Relaxed surfaces of Ca3PbO (P63/mmc)

Miller indices refer to the conventional cell with roughly a = 6.9 Å, c = 5.7 Å. A slab's termination, or an adsorbate's site, needn't be the most stable one. Unless it was free, the lattice is the bulk crystal's, which may come from another functional.

A (10-11) slab (18 Ca, 6 O and 6 Pb atoms), relaxed in r2SCAN with the first 12 atoms held:
30
Lattice="6.8746 0 0 3.4373 8.2695 0 0 0 27.4159" pbc="T T F"
Ca 5.24 4.299 11.642
Ca 8.51 4.299 11.642
O 6.875 5.975 12.02
Ca 5.24 7.65 12.398
Ca 8.51 7.65 12.398
Pb 6.875 2.122 13.741
Ca 3.437 2.052 13.808
O 6.875 7.967 14.086
Pb 3.437 5.542 14.43
Ca 6.875 5.611 14.363
Ca 1.802 0.013 15.774
Ca 5.072 0.013 15.774
Ca 0.976 0.115 7.475
O 7.042 2.018 7.925
Ca 5.339 3.428 8.25
Ca 1.702 3.577 8.374
Pb 3.454 6.269 9.602
Ca 6.906 6.419 9.684
O 6.882 4.003 9.889
Pb 3.416 1.548 10.237
Ca 6.849 1.565 10.238
O 3.428 1.722 16.187
Ca 1.774 3.384 16.424
Ca 4.97 3.434 16.825
Pb 6.82 6.113 17.718
Ca 3.398 6.074 18.218
O 3.028 3.757 18.338
Pb 6.827 1.145 18.357
Ca 3.357 1.262 18.531
Ca 7.955 3.814 19.514

A (10-10) slab (18 Ca, 6 O and 6 Pb atoms), relaxed in r2SCAN:
30
Lattice="5.7393 0 0 0 6.8746 0 0 0 30.8962" pbc="T T F"
Ca 1.435 3.437 7.613
Pb 1.435 0 7.668
Ca 4.304 1.675 8.592
Ca 4.304 5.2 8.592
O 2.889 3.437 9.411
O 5.72 3.437 9.411
Ca 1.435 1.794 10.439
Ca 1.435 5.08 10.439
Ca 4.304 3.437 11.349
Pb 4.304 0 11.516
Pb 1.435 3.437 13.454
Ca 1.435 0 13.569
Ca 4.304 1.635 14.499
Ca 4.304 5.24 14.499
O 0 0 15.448
O 2.87 0 15.448
Ca 1.435 1.635 16.397
Ca 1.435 5.24 16.397
Ca 4.304 0 17.327
Pb 4.304 3.437 17.442
Pb 1.435 0 19.381
Ca 1.435 3.437 19.547
Ca 4.304 1.794 20.457
Ca 4.304 5.08 20.457
O 0.019 3.437 21.485
O 2.85 3.437 21.485
Ca 1.435 1.675 22.304
Ca 1.435 5.2 22.304
Pb 4.304 0 23.228
Ca 4.304 3.437 23.284

A (10-11) slab (18 Ca, 6 O and 6 Pb atoms), relaxed in r2SCAN with the first 10 atoms held:
30
Lattice="6.8746 0 0 3.4373 8.2695 0 0 0 26.0721" pbc="T T F"
Ca 5.24 4.299 11.642
Ca 8.51 4.299 11.642
O 6.875 5.975 12.02
Ca 5.24 7.65 12.398
Ca 8.51 7.65 12.398
Pb 6.875 2.122 13.741
Ca 3.437 2.052 13.808
O 6.875 7.967 14.086
Pb 3.437 5.542 14.43
Ca 6.875 5.611 14.363
Ca 1.64 0.278 7.583
Ca 5.235 0.278 7.583
O 6.875 1.833 7.89
Ca 1.604 3.654 8.194
Ca 5.271 3.654 8.194
Pb 3.437 6.38 9.551
Ca 6.875 6.344 9.726
O 6.875 3.987 9.847
Pb 3.437 1.589 10.175
Ca 6.875 1.629 10.254
Ca 1.811 0.022 15.832
Ca 5.064 0.022 15.832
O 3.437 1.71 16.171
Ca 1.822 3.427 16.662
Ca 5.053 3.427 16.662
Pb 6.875 6.117 17.776
O 3.437 3.736 18.173
Pb 6.875 1.132 18.464
Ca 3.437 1.507 18.647
Ca 3.437 5.859 18.59

A (30-31) slab (72 Ca, 24 O and 24 Pb atoms), relaxed in r2SCAN:
120
Lattice="13.7491 0 0 3.4373 18.2182 0 0 0 26.2734" pbc="T T F"
Ca 3.046 15.534 7.944
O 3.352 17.577 7.983
Pb 3.445 7.032 8.087
Pb 10.324 7.013 8.09
Ca 13.764 7.134 8.079
Ca 6.882 7.191 8.083
Ca 10.333 15.355 8.226
Ca 12.137 4.059 8.346
Ca 1.646 4.037 8.353
Ca 8.523 4.143 8.371
Ca 5.25 4.157 8.369
O 13.758 2.465 8.695
Ca 1.507 0.45 8.797
O 6.887 2.474 8.805
Ca 12.211 0.567 8.911
Pb 7.215 16.4 8.893
Pb 13.492 16.361 8.917
Ca 8.473 0.835 9.327
Ca 5.266 0.885 9.326
O 13.766 5.242 9.418
O 6.886 5.296 9.459
Ca 6.888 13.188 9.529
Pb 10.314 12.568 9.595
Pb 3.423 12.708 9.564
Ca 13.714 13.114 9.575
Ca 12.029 9.692 9.78
Ca 15.464 9.724 9.765
Ca 5.157 9.78 9.77
Ca 8.583 9.759 9.787
O 6.873 8.121 10.181
O 13.757 8.058 10.182
Ca 12.136 6.347 10.829
Ca 1.635 6.361 10.824
Ca 5.241 6.458 10.843
Ca 8.519 6.455 10.844
Ca 13.773 3.106 10.931
Pb 10.317 3.315 10.96
Pb 3.466 3.36 10.978
O 6.86 10.839 11.002
O 13.749 10.796 10.983
Ca 6.892 3.351 11.054
Ca 5.231 15.438 11.53
Ca 15.396 15.381 11.603
Ca 8.533 15.428 11.653
Ca 12.097 15.371 11.666
O 13.752 13.612 11.887
O 6.854 13.669 11.854
Ca 3.354 0.135 12.067
Ca 10.4 0.078 12.099
Pb 13.749 0.095 12.061
Pb 6.886 0.185 12.093
Ca 5.206 12.041 12.232
Ca 8.488 12.032 12.247
Ca 15.396 11.978 12.241
Ca 12.114 11.97 12.265
Ca 13.758 8.943 12.437
Ca 6.859 9.009 12.458
Pb 3.431 8.836 12.573
Pb 10.314 8.78 12.578
O 13.76 16.247 13.149
O 6.864 16.299 13.124
Pb 6.873 5.547 13.695
Pb 13.755 5.491 13.7
Ca 10.327 5.318 13.816
Ca 3.428 5.384 13.837
Ca 1.791 2.349 14.033
Ca 8.699 2.295 14.027
Ca 11.981 2.286 14.041
Ca 5.072 2.357 14.009
Pb 10.301 14.142 14.181
Pb 3.437 14.232 14.212
Ca 6.786 14.249 14.175
Ca 13.832 14.192 14.206
O 3.435 0.715 14.387
O 10.332 0.658 14.42
Ca 12.091 17.118 14.62
Ca 8.527 17.174 14.608
Ca 15.393 17.107 14.743
Ca 5.228 17.165 14.67
Ca 10.294 10.976 15.219
O 3.438 3.531 15.29
O 10.327 3.488 15.271
Pb 6.869 11.012 15.313
Pb 13.721 10.967 15.296
Ca 3.413 11.221 15.343
Ca 8.668 7.872 15.429
Ca 11.946 7.869 15.431
Ca 1.802 7.966 15.45
Ca 5.051 7.98 15.445
O 10.313 6.206 16.093
O 3.43 6.269 16.091
Ca 12.029 4.547 16.503
Ca 1.723 4.603 16.508
Ca 5.158 4.635 16.494
Ca 8.604 4.568 16.486
Ca 10.299 1.139 16.744
Ca 3.472 1.214 16.698
Pb 13.763 1.619 16.709
Pb 6.872 1.759 16.679
O 10.3 9.031 16.815
O 3.42 9.085 16.855
Ca 11.92 13.442 16.947
Ca 8.713 13.492 16.947
Ca 4.975 13.76 17.362
Pb 13.409 16.145 17.38
Pb 7.132 16.184 17.356
O 10.299 11.853 17.469
Ca 15.68 13.877 17.476
O 3.428 11.862 17.578
Ca 8.664 10.184 17.902
Ca 11.937 10.17 17.905
Ca 5.049 10.268 17.928
Ca 15.541 10.29 17.92
Ca 10.291 17.19 18.048
Ca 10.304 7.136 18.19
Ca 3.423 7.193 18.194
Pb 6.863 7.314 18.183
Pb 13.741 7.295 18.186
O 3.523 14.968 18.29
Ca 3.828 17.011 18.33

A (11-22) slab (30 Ca, 10 O and 10 Pb atoms), relaxed in r2SCAN:
50
Lattice="8.9554 0 0 0 11.9071 0 0 0 26.0344" pbc="T T F"
Ca 2.838 2.04 7.736
Pb 7.291 9.954 7.719
Ca 6.277 6.775 7.89
O 3.308 0.137 8.606
Ca 6.343 1.163 8.619
Ca 1.224 11.154 8.589
Ca 1.135 5.099 8.654
O 8.13 6.092 8.665
Ca 4.599 10.31 9.375
Pb 4.531 4.104 9.483
Pb 0.223 2.111 9.823
Ca 8.877 7.912 9.756
Ca 7.577 5.022 10.56
O 5.524 0.139 10.718
O 1.123 6.073 10.706
Ca 3.363 1.018 10.752
Ca 3.345 6.94 10.911
Ca 7.644 10.951 10.912
Ca 1.926 4.133 11.821
Pb 1.994 9.921 11.83
Ca 6.468 1.911 11.956
Pb 6.444 7.933 12.059
Ca 0.69 6.897 12.851
Ca 5.118 10.942 12.899
O 7.356 0 13.017
O 2.879 5.954 13.017
Ca 0.639 0.965 13.135
Ca 5.067 5.01 13.183
Pb 8.268 3.975 13.976
Ca 8.245 9.996 14.079
Pb 3.763 1.986 14.204
Ca 3.831 7.774 14.214
Ca 7.069 0.956 15.122
Ca 2.413 4.967 15.123
O 4.634 5.834 15.328
Ca 2.394 10.889 15.283
O 0.233 11.769 15.316
Ca 7.136 6.885 15.474
Pb 5.535 9.796 16.211
Ca 5.836 3.995 16.279
Pb 1.226 7.803 16.551
Ca 1.159 1.597 16.659
Ca 4.533 0.753 17.446
O 6.583 5.815 17.37
Ca 4.622 6.808 17.381
Ca 8.37 10.744 17.415
O 2.449 11.77 17.428
Ca 8.436 5.132 18.144
Pb 7.422 1.954 18.316
Ca 2.92 9.867 18.299

A (11-21) slab (48 Ca, 16 O and 16 Pb atoms), relaxed in r2SCAN:
80
Lattice="11.9071 0 0 0 13.3798 0 0 0 26.959" pbc="T T F"
Ca 11.64 11.873 6.979
Ca 3.902 0.092 7.738
Pb 9.82 0.801 7.676
Ca 10.664 4.231 7.762
O 0.078 6.022 8.378
O 5.895 13.174 8.441
Ca 6.795 1.833 8.712
Ca 0.454 8.157 8.749
Ca 7.639 11.814 8.69
Pb 1.984 11.278 9.042
Ca 1.774 4.805 9.117
Ca 0.749 1.435 9.163
Pb 7.955 4.859 9.286
Ca 7.295 8.15 9.251
O 6.212 10.303 9.745
O 11.835 3.574 9.758
Ca 4.249 9.176 10.339
Pb 3.803 2.293 10.386
Ca 5.153 12.378 10.441
Ca 10.921 5.75 10.461
Ca 9.938 2.345 10.579
Ca 5.164 5.597 10.562
Ca 10.804 12.301 10.606
Pb 9.939 9.002 10.719
O 6.022 7.798 11.159
O 11.847 1.073 11.285
Pb 2.076 6.585 11.819
Ca 7.025 9.977 11.836
Ca 0.881 3.147 11.924
Ca 1.841 13.192 11.944
Ca 0.933 9.854 12.013
Ca 6.962 3.225 12.139
Ca 7.881 6.551 12.117
Pb 7.948 13.26 12.077
O 5.97 5.329 12.736
O 11.885 11.971 12.747
Ca 5.008 7.437 13.258
Ca 10.943 0.676 13.399
Ca 4.092 4.088 13.405
Pb 4.003 10.74 13.374
Ca 4.989 0.769 13.56
Pb 9.956 4.085 13.585
Ca 10.045 10.736 13.554
Ca 10.962 7.388 13.701
O 5.932 2.853 14.212
O 0.016 9.496 14.223
Ca 1.928 8.273 14.842
Ca 1.008 11.599 14.82
Pb 1.994 1.565 14.882
Ca 6.886 4.97 14.946
Ca 7.795 1.632 15.015
Ca 6.835 11.678 15.035
Ca 1.072 4.848 15.123
Pb 8.029 8.24 15.14
O 5.894 0.371 15.674
O 0.069 7.027 15.8
Pb 3.985 5.823 16.24
Ca 4.85 2.524 16.353
Ca 11.117 9.228 16.397
Ca 3.984 12.479 16.38
Ca 11.106 2.446 16.518
Ca 4.967 9.074 16.498
Ca 10.202 5.649 16.62
Pb 9.756 12.531 16.573
O 0.259 4.522 17.214
O 5.881 11.251 17.2
Ca 1.341 6.675 17.708
Pb 2.002 9.966 17.673
Ca 6.702 0.01 17.796
Ca 7.727 10.02 17.841
Pb 7.938 3.547 17.917
Ca 6.407 6.668 18.21
Ca 0.841 12.992 18.247
Ca 1.685 3.01 18.269
O 11.848 1.65 18.518
O 6.032 8.802 18.581
Ca 9.855 1.353 19.221
Ca 4.71 10.594 19.196
Pb 3.867 0.644 19.283
Ca 5.686 2.952 19.98
